Relaxed structures from a DFT study of Y on Al's site in InAl7N8 (Cm)

They can include metastable forms and reference structures, such as a clean host or a free molecule. Learned potentials proposed many of the starting structures, and made any amorphous part.

A periodic cell (Al27In4N32Y), relaxed in r2SCAN:
64
Lattice="-5.0701 6.3149 5.4776 5.0701 6.3149 -5.4776 -5.1002 6.3149 -5.4806" pbc="T T T"
Al 0.046 11.019 -8.211
N -0.74 9.496 -7.44
Al -2.636 9.417 -7.326
Y -2.552 12.637 -7.33
N -0.321 12.637 -7.278
Al -2.636 15.857 -7.326
N -2.998 6.323 -5.479
N -3.17 9.49 -5.459
In -0.004 9.494 -5.487
N 2.103 9.526 -5.502
N -3.17 15.786 -5.459
Al -0.033 6.321 -5.443
N 1.921 6.321 -5.429
Al -5.12 9.48 -5.441
Al -5.122 15.793 -5.441
N -3.06 12.637 -5.214
Al -2.547 7.901 -4.555
Al 2.528 7.962 -4.571
N -0.688 7.795 -4.506
N -5.755 8.009 -4.454
N -0.664 11.174 -4.457
N -5.755 17.265 -4.454
N -5.757 10.929 -4.448
Al -2.553 11.04 -4.449
Al -2.555 14.235 -4.448
N -5.758 14.344 -4.448
N 1.79 4.521 -2.859
N 1.79 8.123 -2.858
Al -0.068 4.703 -2.762
Al -0.069 7.94 -2.763
N -3.127 4.71 -2.744
Al -5.024 7.939 -2.734
N -3.127 7.935 -2.743
Al -5.103 11.034 -2.711
N -3.197 11.022 -2.66
Al -0.016 11.087 -2.713
Al -5.104 14.238 -2.711
N -3.198 14.251 -2.659
N -0.663 6.322 -1.979
N -5.81 9.462 -1.963
N -0.735 12.638 -1.956
N -0.595 3.139 -1.802
Al -2.493 3.17 -1.823
Al -2.606 6.322 -1.837
Al -2.492 9.474 -1.823
N -0.594 9.505 -1.803
Al -7.583 12.638 -1.821
N -5.662 12.636 -1.816
Al -2.618 12.636 -1.811
In -0.006 0.007 -0.005
N -3.092 6.322 0.044
In -0.045 6.321 0.027
N -2.969 9.432 -0.026
In -5.074 9.463 -0.011
Al -5.029 6.323 0.07
Al -2.542 10.995 0.905
Al -7.618 11.059 0.922
Al -2.525 4.745 0.968
N -5.736 7.786 1.02
Al -2.526 7.899 0.968
N -5.758 11.162 0.972
N -3.175 4.807 2.767
N -3.176 7.839 2.767
Al -5.087 7.874 2.763

A periodic cell (Al27In4N32Y, charge +2), relaxed in r2SCAN:
64
Lattice="-5.0701 6.3149 5.4776 5.0701 6.3149 -5.4776 -5.1002 6.3149 -5.4806" pbc="T T T"
Al 0.11 10.978 -8.17
Y -2.223 12.718 -7.883
N -0.762 9.496 -7.422
Al -2.645 15.883 -7.35
N -0.116 12.645 -7.271
Al -2.643 9.386 -7.147
N -3.148 11.899 -6.092
In -5.056 6.366 -5.466
In -0.029 9.495 -5.452
N 2.066 9.588 -5.521
N -3.173 15.827 -5.467
Al -0.035 6.313 -5.423
N 1.926 6.354 -5.444
N -3.209 9.266 -5.352
Al -5.136 9.437 -5.404
Al -5.117 15.807 -5.44
Al 2.473 8.063 -4.614
Al -2.574 10.868 -4.581
Al -2.503 7.805 -4.492
N -0.658 7.774 -4.486
N -5.744 10.941 -4.465
N -0.721 11.183 -4.452
N -5.698 14.331 -4.462
N -5.827 7.973 -4.375
Al -2.51 14.492 -4.379
N -5.801 17.306 -4.391
N 1.739 8.187 -2.88
N -3.098 4.678 -2.754
N -3.197 11.061 -2.754
Al -0.101 7.934 -2.72
Al -4.94 8.001 -2.717
N -3.099 7.957 -2.726
Al -5.115 11.054 -2.726
Al -0.018 11.1 -2.717
Al -5.134 14.231 -2.695
N -3.222 14.241 -2.703
Al -0.188 4.763 -2.569
N 1.599 4.723 -1.927
N -0.828 6.383 -1.938
N -5.807 9.476 -1.947
Al -2.481 9.49 -1.882
Al -2.596 12.648 -1.889
N -0.721 12.643 -1.928
N -0.647 3.09 -1.768
Al -2.508 3.171 -1.806
Al -2.733 6.344 -1.777
N -0.601 9.546 -1.774
N -5.665 12.638 -1.797
Al -7.587 12.653 -1.823
In 0.012 6.319 -0.039
N -2.972 9.432 -0.042
In -5.078 9.457 0.001
N -8.034 12.587 0.01
Al -5.038 6.304 0.081
N -3.117 6.351 0.115
Al -2.434 11.039 0.533
Al -2.515 4.787 0.975
N -5.806 7.762 1.011
Al -2.492 7.901 0.978
Al -7.546 11.077 0.956
N -5.654 11.146 1.072
N -3.178 4.837 2.765
Al -5.094 7.878 2.781
N -3.177 7.916 2.766

A periodic cell (Al27In4N32Y, charge -2), relaxed in r2SCAN:
64
Lattice="-5.0701 6.3149 5.4776 5.0701 6.3149 -5.4776 -5.1002 6.3149 -5.4806" pbc="T T T"
In -0.037 12.631 -10.947
Al -0.019 10.99 -8.229
N -0.761 9.467 -7.445
Al -2.648 9.421 -7.324
Y -2.644 12.63 -7.269
N -0.314 12.63 -7.294
Al -2.648 15.84 -7.323
N -2.997 6.316 -5.458
In 0.026 9.468 -5.507
N 2.123 9.537 -5.502
Al -0.029 6.316 -5.428
N 1.931 6.315 -5.438
Al -5.11 9.545 -5.449
N -3.151 9.487 -5.449
Al -0.086 12.631 -5.366
Al -5.11 15.715 -5.448
N -3.151 15.774 -5.449
N -2.685 12.631 -5.093
Al 2.53 7.967 -4.58
N -0.671 7.802 -4.514
Al -2.536 7.89 -4.524
N -5.759 8.033 -4.488
N -5.756 10.993 -4.454
N -5.754 14.265 -4.457
N -5.759 17.228 -4.489
Al -2.484 11.005 -4.405
N -0.594 11.092 -4.408
Al -2.484 14.256 -4.404
N 1.79 4.506 -2.888
N 1.789 8.124 -2.887
N -3.227 4.639 -2.762
Al -5.09 7.955 -2.751
N -3.227 7.993 -2.763
Al -0.099 4.775 -2.705
Al -0.1 7.858 -2.707
Al -5.107 11.05 -2.728
Al 0.013 11.056 -2.683
Al -5.106 14.21 -2.729
N -3.198 11.013 -2.636
N -3.198 14.248 -2.635
N -1.056 6.317 -2.227
N -5.831 9.478 -1.967
N -0.716 12.63 -1.952
Al -2.833 6.316 -1.867
N -0.601 3.144 -1.797
Al -2.498 3.179 -1.821
Al -2.498 9.452 -1.821
N -0.601 9.488 -1.797
Al -7.57 12.63 -1.797
N -5.657 12.63 -1.795
Al -2.606 12.631 -1.821
In 0.065 6.312 -0.197
N -2.947 9.409 -0.025
In -5.044 9.48 -0.028
N -3.189 6.315 0.058
Al -2.54 10.979 0.897
Al -2.524 4.779 0.958
Al -2.523 7.852 0.958
Al -7.606 11.056 0.954
N -5.742 11.146 0.965
N -5.664 7.855 1.069
N -3.157 4.805 2.789
N -3.157 7.826 2.788
Al -5.057 7.89 2.795

A periodic cell (Al27In4N32Y, charge -1, atomic moments summing to 0.6 μB), relaxed in r2SCAN:
64
Lattice="-5.0701 6.3149 5.4776 5.0701 6.3149 -5.4776 -5.1002 6.3149 -5.4806" pbc="T T T"
Al 0.004 11.009 -8.217
N -0.75 9.478 -7.445
Al -2.641 9.419 -7.329
Y -2.612 12.63 -7.291
N -0.346 12.63 -7.276
Al -2.642 15.842 -7.329
N -2.999 6.316 -5.472
In 5.061 6.316 -5.476
N -3.16 9.487 -5.456
In 0.011 9.478 -5.498
N 2.114 9.53 -5.497
N -3.16 15.774 -5.456
Al -0.033 6.315 -5.437
N 1.925 6.316 -5.438
Al -5.116 9.514 -5.445
Al -5.116 15.747 -5.445
N -2.919 12.63 -5.114
Al 2.528 7.959 -4.573
N -0.689 7.797 -4.514
Al -2.55 7.895 -4.545
N -5.757 8.019 -4.473
N -5.755 10.965 -4.454
N -5.755 14.296 -4.454
N -5.757 17.242 -4.473
Al -2.523 11.022 -4.418
N -0.634 11.138 -4.441
Al -2.523 14.239 -4.418
N 1.789 4.519 -2.87
N 1.789 8.112 -2.87
N -3.181 4.681 -2.752
N -3.181 7.95 -2.752
Al -0.085 4.722 -2.745
Al -5.066 7.936 -2.739
Al -0.085 7.909 -2.745
Al -5.104 11.04 -2.723
Al -0.005 11.07 -2.703
Al -5.104 14.221 -2.723
N -3.198 11.003 -2.639
N -3.198 14.258 -2.639
N -0.858 6.315 -2.105
N -5.82 9.468 -1.967
N -0.729 12.63 -1.957
Al -2.706 6.315 -1.853
N -0.602 3.135 -1.803
Al -2.5 3.176 -1.816
Al -2.5 9.455 -1.816
N -0.602 9.496 -1.803
Al -7.576 12.63 -1.812
N -5.66 12.63 -1.806
Al -2.617 12.63 -1.822
In 0.036 6.315 -0.088
N -3.134 6.316 0.047
N -2.957 9.416 -0.019
In -5.059 9.468 -0.021
Al -5.069 6.315 0.083
Al -2.542 10.987 0.905
Al -7.621 11.051 0.933
Al -2.52 4.76 0.966
N -5.704 7.808 1.037
Al -2.52 7.871 0.966
N -5.759 11.149 0.964
N -3.168 4.802 2.778
N -3.168 7.829 2.778
Al -5.075 7.876 2.774

A periodic cell (Al27In4N32Y), relaxed in r2SCAN:
64
Lattice="-5.0701 6.3149 5.4776 5.0701 6.3149 -5.4776 -5.1002 6.3149 -5.4806" pbc="T T T"
Al -0.033 11.038 -8.2
Al -2.64 9.531 -7.359
N -0.742 9.474 -7.443
Al -2.522 12.628 -7.292
N -0.619 12.604 -7.274
Al -2.634 15.79 -7.29
N -3.279 9.727 -5.602
In 0.049 9.494 -5.51
N 2.156 9.468 -5.488
In -5.093 12.635 -5.483
N -2.991 12.679 -5.472
Al -0.042 12.622 -5.428
N -3.184 15.743 -5.445
Al -5.123 15.774 -5.429
N -0.432 7.769 -4.475
Y -2.627 7.92 -4.51
Al 2.563 7.891 -4.525
N -5.671 8.013 -4.462
N -5.775 10.963 -4.457
Al -2.568 11.116 -4.549
N -0.689 11.143 -4.474
Al -2.546 14.213 -4.52
N -5.77 14.312 -4.462
N -5.752 17.245 -4.457
N -3.188 4.728 -2.713
Al -0.028 4.77 -2.74
N 1.883 4.8 -2.75
Al 0.049 7.87 -2.702
N 1.952 7.876 -2.702
Al -5.105 11.027 -2.726
N -3.187 11.015 -2.72
Al -0.03 11.052 -2.735
Al -5.113 14.223 -2.726
N -3.197 14.226 -2.718
Al -5.154 7.911 -2.645
N -3.29 7.917 -2.406
N -0.731 6.325 -1.959
N -0.727 12.625 -1.995
N -0.6 3.163 -1.855
N -5.831 9.497 -1.939
Al -7.591 12.574 -1.884
Al -2.604 12.627 -1.851
Al -2.502 3.154 -1.847
N -0.583 9.461 -1.808
N -5.659 12.625 -1.824
Al -2.622 6.298 -1.741
Al -2.509 9.486 -1.738
N -8.114 12.404 -0.128
Al -0.07 3.22 -0.006
In -5.065 9.47 -0.001
Al -5.039 12.602 0.015
N -3.092 12.617 0.001
In -0.033 12.594 -0.038
N -3.168 6.289 0.086
N -2.965 9.491 0.074
Al -7.623 10.984 0.938
Al -2.536 4.72 0.964
N -5.737 7.783 1.01
Al -2.542 7.889 0.975
Al -2.52 11.066 0.963
N -5.746 11.165 0.998
N -3.196 4.712 2.731
Al -5.087 7.877 2.749
N -3.173 7.876 2.785

A periodic cell (Al27In4N32Y, charge +2), relaxed in r2SCAN:
64
Lattice="-5.0701 6.3149 5.4776 5.0701 6.3149 -5.4776 -5.1002 6.3149 -5.4806" pbc="T T T"
Al -0.019 11.063 -8.162
Al -2.615 9.506 -7.389
N -0.72 9.478 -7.378
Al 2.502 9.467 -7.348
Al -2.604 12.507 -7.262
N -0.656 12.625 -7.295
Al -2.726 15.913 -7.246
N -3.316 9.792 -5.663
N 1.848 6.322 -5.47
N 2.031 9.462 -5.498
N -2.95 12.687 -5.45
Al -0.134 6.253 -5.393
In -0.114 9.425 -5.384
N -3.154 15.744 -5.402
In -5.027 12.625 -5.317
Al -5.059 15.784 -5.338
Y -3.203 7.919 -4.595
Al 2.496 7.891 -4.649
Al -2.539 11.12 -4.559
N -5.679 8 -4.543
N -0.661 11.184 -4.486
Al -2.495 14.217 -4.517
N -5.83 10.943 -4.429
N -5.773 14.329 -4.426
N -5.784 17.229 -4.403
N -0.883 7.791 -4.079
N 1.909 4.726 -2.808
N -2.114 7.895 -2.783
Al 0.026 11.131 -2.766
Al 0.033 4.683 -2.734
N -3.168 4.775 -2.722
Al -5.945 7.909 -2.701
N 2.089 7.876 -2.734
Al -5.115 11.011 -2.711
N -3.179 10.977 -2.742
Al -5.115 14.241 -2.694
N -3.216 14.227 -2.739
Al 0.104 7.865 -2.5
N -0.794 12.64 -2.023
N -0.665 3.141 -1.866
N -5.891 9.531 -1.926
Al -7.59 12.608 -1.92
Al -2.678 12.634 -1.875
Al -2.326 6.228 -1.807
N -0.442 6.2 -1.829
Al -2.232 9.564 -1.825
N -5.669 12.645 -1.78
N -0.327 9.58 -1.719
N -8.142 12.36 -0.181
Al -0.142 3.305 -0.077
N -3.121 6.338 -0.06
N -2.917 9.462 -0.086
In -0.107 12.461 -0.111
Al -5.081 6.334 -0.008
In -5.026 9.461 -0.041
Al -2.58 4.751 0.909
Al -2.531 7.898 0.919
Al -7.615 10.985 0.945
Al -2.548 11.031 0.919
N -5.689 7.79 0.985
N -5.748 11.115 1.033
N -3.179 4.787 2.673
Al -5.104 7.884 2.735
N -3.181 7.885 2.748

A periodic cell (Al27In4N32Y, charge -2), relaxed in r2SCAN:
64
Lattice="-5.0701 6.3149 5.4776 5.0701 6.3149 -5.4776 -5.1002 6.3149 -5.4806" pbc="T T T"
Al -0.043 11.066 -8.25
N -0.743 9.481 -7.485
Al -2.636 9.514 -7.367
Al -2.531 12.634 -7.278
N -0.63 12.605 -7.258
Al -2.642 15.809 -7.279
N -3.286 9.716 -5.606
In -5.033 6.407 -5.511
In -0.023 9.46 -5.526
N 2.071 9.478 -5.51
In -5.1 12.626 -5.464
N -2.997 12.672 -5.456
Al -0.041 12.606 -5.425
N -3.189 15.754 -5.435
Y -2.711 7.835 -4.569
Al 2.412 7.874 -4.521
N -5.795 10.935 -4.492
Al -2.567 11.096 -4.548
N -0.692 11.135 -4.484
Al -2.534 14.211 -4.516
N -5.759 14.344 -4.509
N -5.788 17.292 -4.495
N -0.445 7.774 -4.444
N -5.919 8.091 -4.366
Al -5.094 11.005 -2.774
Al -5.081 14.25 -2.785
N -3.187 4.729 -2.729
Al 0.016 4.726 -2.664
N 1.913 4.799 -2.724
Al -5.209 7.915 -2.664
Al 0.011 7.863 -2.69
N -3.193 10.981 -2.743
Al -0.064 11.061 -2.725
N -3.184 14.249 -2.735
N 1.897 7.876 -2.644
N -3.321 7.907 -2.417
N -5.557 12.637 -2.022
N -0.824 12.59 -2.001
N -0.742 6.301 -1.941
N -5.838 9.517 -1.913
Al -7.505 12.571 -1.939
N -0.616 3.133 -1.814
Al -2.514 3.155 -1.841
Al -2.636 6.294 -1.758
Al -2.516 9.473 -1.765
N -0.597 9.461 -1.814
Al -2.681 12.616 -1.824
N -7.288 12.318 -0.187
Al -0.106 3.131 0.02
In -5.023 9.41 -0.003
Al -0.036 9.514 0.033
Al -5.338 12.531 -0.009
N -3.223 12.607 -0.006
N -3.165 6.286 0.078
N -2.938 9.488 0.052
Al -2.559 11.106 0.935
Al -2.559 4.694 0.95
N -5.728 7.749 1.029
Al -2.527 7.898 0.954
Al -7.503 10.944 0.95
N -5.621 11.001 1.117
N -3.219 4.721 2.724
Al -5.096 7.83 2.805
N -3.159 7.87 2.751

A periodic cell (Al27In4N32Y), relaxed in r2SCAN:
64
Lattice="-5.0701 6.3149 5.4776 5.0701 6.3149 -5.4776 -5.1002 6.3149 -5.4806" pbc="T T T"
Al -0.041 10.973 -8.184
N -0.752 9.426 -7.452
Al -2.629 9.458 -7.321
Al -2.56 12.559 -7.261
Al -2.689 15.849 -7.267
N -0.688 12.38 -7.148
N -2.963 6.325 -5.477
Al -0.037 6.317 -5.459
N -3.168 9.466 -5.461
In -0.026 9.501 -5.511
N 2.069 9.503 -5.494
In -5.103 12.632 -5.458
N -3.011 12.623 -5.437
Al -0.045 12.571 -5.393
Al -5.123 15.791 -5.414
N -3.195 15.794 -5.416
Al 2.478 7.898 -4.596
N -0.599 7.794 -4.478
Al -2.471 7.896 -4.542
N -5.754 10.924 -4.461
Al -2.566 11.041 -4.511
Al -2.555 14.207 -4.525
N -5.769 14.322 -4.464
N -5.755 17.273 -4.457
N -0.698 11.126 -4.422
N -3.19 4.733 -2.715
N 1.882 4.729 -2.727
Al -0.013 4.761 -2.738
Y -5.171 7.916 -2.711
N -2.945 7.919 -2.716
Al 0.01 7.877 -2.718
N 1.974 7.874 -2.708
N -3.198 11.023 -2.702
Al -5.115 11.11 -2.71
Al -0.02 11.072 -2.717
Al -5.098 14.226 -2.733
N -3.186 14.229 -2.717
N -0.735 12.627 -1.99
N -0.594 3.178 -1.875
N -0.66 6.308 -1.943
Al -2.509 3.165 -1.838
Al -2.538 6.302 -1.819
Al -2.433 9.489 -1.812
N -0.519 9.484 -1.789
N -5.923 9.732 -1.82
Al -7.587 12.642 -1.838
Al -2.613 12.629 -1.832
N -5.672 12.682 -1.824
Al -0.025 3.186 -0.046
N -3.151 6.314 0.023
In -5.064 9.509 0.046
N -2.953 9.474 0.006
N -3.175 12.608 0.008
N -0.752 1.7 0.736
Al -2.539 4.731 0.955
N -5.743 7.776 0.987
Al -2.542 7.892 0.955
Al -7.619 11.061 0.958
Al -2.533 11.058 0.954
N -5.75 11.194 1.023
Al -5.105 7.876 2.739
N -3.2 4.786 2.751
N -3.195 7.874 2.756
In -5.042 6.289 5.418

A periodic cell (Al27In4N32Y, charge +2), relaxed in r2SCAN:
64
Lattice="-5.0701 6.3149 5.4776 5.0701 6.3149 -5.4776 -5.1002 6.3149 -5.4806" pbc="T T T"
Al -0.033 10.987 -8.203
N -0.703 9.421 -7.526
Al -2.563 9.473 -7.434
Al -2.641 12.452 -7.181
Al -2.774 15.933 -7.187
N -0.723 12.367 -7.11
N -2.861 9.632 -5.585
In -0.139 9.654 -5.574
In -4.866 6.296 -5.461
N 2.037 9.419 -5.435
Al -4.764 9.565 -5.431
Al -0.034 12.628 -5.37
N -3.092 12.652 -5.408
N -3.271 15.799 -5.389
Al -2.42 7.92 -4.723
Al 1.629 7.841 -4.574
N -0.436 7.804 -4.495
N -5.747 10.819 -4.451
Al -2.505 11.14 -4.489
Al -2.591 14.222 -4.5
N -5.786 14.315 -4.466
N -5.786 17.347 -4.461
N -0.666 11.218 -4.362
N -4.333 8.052 -4.226
N -3.247 7.935 -2.983
N 1.844 4.727 -2.758
Y -5.86 7.904 -2.801
Al -5.052 14.212 -2.755
N -3.196 4.68 -2.709
Al -0.051 4.731 -2.688
N 1.909 7.858 -2.665
Al -5.104 11.077 -2.71
N -3.198 11.058 -2.721
Al -0.04 11.098 -2.663
N -3.154 14.224 -2.687
Al -0.087 7.883 -2.625
N -0.794 6.32 -1.955
Al -2.69 6.272 -1.876
Al -2.553 9.52 -1.879
Al -7.548 12.628 -1.927
N -5.655 12.666 -1.893
Al -2.479 3.119 -1.763
N -0.624 9.479 -1.799
N -5.978 9.751 -1.776
Al -2.613 12.642 -1.787
N -0.707 12.662 -1.835
N -0.531 3.132 -1.693
N -7.808 12.561 -0.08
N -3.16 6.299 -0.004
In -0.1 6.286 0.029
In -5.056 9.445 0.044
N -2.957 9.454 -0.042
Al -5.262 12.507 -0.041
N -3.27 12.563 -0.004
Al -0.1 9.488 0.075
Al -2.548 7.88 0.929
Al -2.574 11.07 0.922
Al -2.548 4.673 0.954
N -5.775 7.781 1.05
Al -7.591 11.002 0.977
N -5.747 11.102 1.072
N -3.229 4.782 2.739
N -3.186 7.873 2.731
Al -5.092 7.88 2.793

A periodic cell (Al27In4N32Y, charge -2), relaxed in r2SCAN:
64
Lattice="-5.0701 6.3149 5.4776 5.0701 6.3149 -5.4776 -5.1002 6.3149 -5.4806" pbc="T T T"
Al 0.012 11.017 -8.141
N -0.734 9.448 -7.45
Al -2.614 9.468 -7.335
Al -2.56 12.573 -7.26
Al -2.843 15.866 -7.268
N -0.69 12.408 -7.129
N 1.911 6.3 -5.458
N -3.148 9.468 -5.474
In -0.026 9.518 -5.494
N 2.071 9.509 -5.483
N -3.033 12.628 -5.45
N -3.321 15.796 -5.413
Al -2.449 7.879 -4.565
Al 2.5 7.907 -4.587
N -0.581 7.77 -4.523
N -5.745 10.938 -4.484
Al -2.57 11.063 -4.519
N -0.707 11.17 -4.455
Al -2.632 14.237 -4.523
N -5.719 14.242 -4.405
N -5.659 17.408 -4.372
Al -0.007 4.733 -2.785
N -2.915 7.894 -2.773
Al -0.002 7.868 -2.756
N -3.145 4.721 -2.709
N 1.893 4.737 -2.727
N 1.945 7.851 -2.726
N -3.214 11.031 -2.715
Al -5.155 11.107 -2.708
Al -0.058 11.091 -2.743
Al -5.079 14.225 -2.702
N -3.192 14.237 -2.673
Y -5.175 8.002 -2.614
N -0.657 6.291 -1.989
N -0.739 12.625 -1.951
N -0.578 3.187 -1.854
N -0.497 9.476 -1.888
N -6.144 9.813 -1.911
Al -7.581 12.636 -1.864
Al -2.489 3.166 -1.822
Al -2.534 6.31 -1.842
Al -2.484 9.463 -1.792
Al -2.613 12.627 -1.821
N -5.669 12.687 -1.818
In -4.953 9.373 -0.112
Al -0.009 3.197 -0.037
N -3.117 6.317 0.017
In -0.011 6.314 -0.019
N -7.985 12.624 -0.025
Al -5.096 12.579 0.008
In -10.085 12.66 -0.045
Al -5.111 6.362 0.092
Al -0.283 9.506 0.085
N -2.353 9.55 0.054
N -0.733 1.733 0.75
Al -2.507 7.917 0.939
Al -7.605 11.004 0.917
Al -2.532 4.74 0.961
N -5.715 11.098 0.964
Al -2.433 11.117 0.987
N -5.868 7.768 1.075
N -3.264 4.84 2.713
Al -5.129 7.883 2.744
N -3.2 7.89 2.748

A periodic cell (Al27In4N32Y, charge -1, atomic moments summing to 0.6 μB), relaxed in r2SCAN:
64
Lattice="-5.0701 6.3149 5.4776 5.0701 6.3149 -5.4776 -5.1002 6.3149 -5.4806" pbc="T T T"
Al -0.026 10.987 -8.182
N -0.743 9.437 -7.455
Al -2.619 9.47 -7.326
Al -2.564 12.567 -7.264
Al -2.73 15.864 -7.278
N -0.705 12.373 -7.161
N 1.907 6.307 -5.464
N -3.151 9.477 -5.467
In -0.025 9.528 -5.507
N 2.072 9.513 -5.488
N -3.023 12.639 -5.442
Al -5.155 15.807 -5.42
N -3.222 15.794 -5.421
Al -2.458 7.897 -4.554
Al 2.492 7.91 -4.591
N -0.587 7.787 -4.511
N -5.743 10.945 -4.482
Al -2.556 11.064 -4.518
Al -2.581 14.22 -4.506
N -5.751 14.321 -4.459
N -0.69 11.174 -4.447
N -5.73 17.298 -4.444
Al -0.007 4.741 -2.774
N -3.17 4.734 -2.723
N 1.885 4.738 -2.726
Y -5.168 7.939 -2.659
N -2.924 7.918 -2.748
Al -0.002 7.879 -2.744
N 1.954 7.875 -2.713
N -3.197 11.032 -2.706
Al -5.123 11.123 -2.726
Al -0.035 11.094 -2.732
Al -5.094 14.235 -2.727
N -3.196 14.239 -2.691
N -0.655 6.298 -1.982
N -0.585 3.192 -1.854
N -6.007 9.794 -1.884
N -0.73 12.625 -1.949
Al -2.498 3.174 -1.829
Al -2.533 6.315 -1.831
Al -2.441 9.482 -1.808
N -0.514 9.49 -1.814
Al -7.579 12.639 -1.849
Al -2.606 12.635 -1.821
N -5.666 12.694 -1.834
Al -0.013 3.194 -0.034
N -3.11 6.316 0.025
In -0.012 6.329 -0.011
In -5.009 9.379 -0.048
N -2.833 9.518 0.033
In -10.111 12.627 -0.03
N -8.002 12.633 -0.008
Al -5.096 12.605 0.006
Al -5.101 6.358 0.061
N -0.744 1.72 0.74
Al -7.584 11.037 0.936
Al -2.53 4.741 0.958
Al -2.528 7.909 0.952
N -5.707 11.123 0.97
Al -2.509 11.084 0.966
N -5.811 7.769 1.092
N -3.228 4.809 2.736
Al -5.11 7.883 2.776
N -3.191 7.883 2.76

A periodic cell (Al27In4N32Y, charge +1, atomic moments summing to 0.8 μB), relaxed in r2SCAN:
64
Lattice="-5.0701 6.3149 5.4776 5.0701 6.3149 -5.4776 -5.1002 6.3149 -5.4806" pbc="T T T"
Al -0.029 10.96 -8.188
N -0.75 9.421 -7.444
Al -2.627 9.456 -7.322
Al -2.572 12.55 -7.263
Al -2.715 15.859 -7.264
N -0.686 12.366 -7.143
N -2.963 6.327 -5.477
Al -0.029 6.325 -5.471
N -3.164 9.467 -5.465
In -0.027 9.495 -5.506
N 2.068 9.501 -5.494
In -5.11 12.629 -5.468
N -3.012 12.616 -5.437
Al -0.028 12.565 -5.384
Al -5.122 15.787 -5.417
N -3.19 15.794 -5.416
Al 2.468 7.898 -4.6
N -0.606 7.787 -4.468
Al -2.488 7.897 -4.534
N -5.754 10.906 -4.453
Al -2.565 11.035 -4.509
Al -2.558 14.207 -4.523
N -5.763 14.314 -4.466
N -5.753 17.272 -4.455
N -0.697 11.121 -4.416
N -3.186 4.733 -2.716
N 1.883 4.728 -2.732
Al -0.01 4.758 -2.743
Y -5.218 7.916 -2.696
N -2.986 7.917 -2.713
Al 0.017 7.884 -2.715
N 1.992 7.876 -2.705
N -3.192 11.027 -2.701
Al -5.095 11.135 -2.714
Al -0.02 11.069 -2.71
Al -5.091 14.226 -2.735
N -3.183 14.231 -2.719
N -0.66 6.311 -1.951
N -0.732 12.634 -1.983
N -0.591 3.18 -1.879
Al -2.506 3.165 -1.84
Al -2.545 6.304 -1.823
Al -2.438 9.484 -1.817
N -0.52 9.48 -1.788
N -5.927 9.767 -1.809
Al -2.611 12.635 -1.832
Al -7.589 12.651 -1.838
N -5.674 12.686 -1.824
Al -0.01 3.184 -0.061
N -3.145 6.313 0.023
N -2.95 9.473 0.003
N -3.17 12.611 0.007
In -5.048 9.501 0.058
N -0.749 1.704 0.738
Al -2.55 4.73 0.957
N -5.743 7.774 0.98
Al -2.538 7.892 0.956
Al -7.626 11.064 0.956
Al -2.53 11.058 0.95
N -5.751 11.198 1.007
Al -5.1 7.88 2.739
N -3.199 4.792 2.754
N -3.194 7.878 2.751
In -5.034 6.283 5.423
